Relaxed surfaces of La2SnAs (Cmcm)

Miller indices refer to the conventional cell with roughly a = 4.6 Å, b = 24.6 Å, c = 4.4 Å. A slab's termination, or an adsorbate's site, needn't be the most stable one. Unless it was free, the lattice is the bulk crystal's, which may come from another functional.

A (111) slab with O added as an adsorbate (6 As, 12 La, 1 O and 6 Sn atoms), relaxed in RPBE with the first 14 atoms held:
25
Lattice="6.4274 0 0 -1.6712 12.5341 0 0 0 23.3324" pbc="T T F"
Sn 5.907 0.511 6.497
La 2.643 1.222 6.626
As 2.619 4.135 7.13
La 5.823 4.124 7.296
As -0.606 7.136 7.48
La 2.615 7.07 7.639
Sn 2.543 10.897 7.694
La -0.667 10.139 7.751
Sn 2.699 0.15 9.78
La 5.9 0.74 9.864
La 2.687 3.671 10.236
As 5.909 3.738 10.246
As 2.704 6.739 10.586
La -0.501 6.806 10.596
Sn -0.451 10.287 11.005
La 2.749 9.727 11.352
La 2.644 0.446 13.061
La 5.923 3.448 13.236
As 2.754 3.404 13.332
Sn 4.177 12.471 13.255
O 3.355 8.749 13.449
La 2.767 6.463 13.542
As -0.41 6.407 13.713
La -0.938 9.336 14.149
Sn 2.554 10.638 14.93

A (111) slab with O added as an adsorbate (6 As, 12 La, 1 O and 6 Sn atoms), relaxed in RPBE with the first 14 atoms held:
25
Lattice="6.4274 0 0 -1.6712 12.5341 0 0 0 23.3324" pbc="T T F"
Sn 5.907 0.511 6.497
La 2.643 1.222 6.626
As 2.619 4.135 7.13
La 5.823 4.124 7.296
As -0.606 7.136 7.48
La 2.615 7.07 7.639
Sn 2.543 10.897 7.694
La -0.667 10.139 7.751
Sn 2.699 0.15 9.78
La 5.9 0.74 9.864
La 2.687 3.671 10.236
As 5.909 3.738 10.246
As 2.704 6.739 10.586
La -0.501 6.806 10.596
La 2.72 9.731 10.859
Sn -0.495 10.332 11.084
Sn 4.411 12.134 12.994
La -0.414 3.442 13.215
La 2.866 0.22 13.268
As 2.796 3.322 13.366
La 2.781 6.329 13.541
As -0.407 6.356 13.716
Sn 2.978 9.78 14.218
La -0.238 9.392 14.334
O 1.204 11.037 14.817

A (111) slab (6 As, 12 La and 6 Sn atoms), relaxed in RPBE with the first 14 atoms held:
24
Lattice="6.4274 0 0 -1.6712 12.5341 0 0 0 23.3324" pbc="T T F"
Sn 5.907 0.511 6.497
La 2.643 1.222 6.626
As 2.619 4.135 7.13
La 5.823 4.124 7.296
As -0.606 7.136 7.48
La 2.615 7.07 7.639
Sn 2.543 10.897 7.694
La -0.667 10.139 7.751
Sn 2.699 0.15 9.78
La 5.9 0.74 9.864
La 2.687 3.671 10.236
As 5.909 3.738 10.246
As 2.704 6.739 10.586
La -0.501 6.806 10.596
La 2.708 9.741 10.969
Sn -0.518 10.328 11.057
La 2.85 0.34 13.088
Sn 4.392 12.13 13.139
La -0.428 3.407 13.193
As 2.787 3.343 13.357
La 2.79 6.352 13.538
As -0.436 6.347 13.708
La -0.457 9.261 14.215
Sn 2.707 9.976 14.334
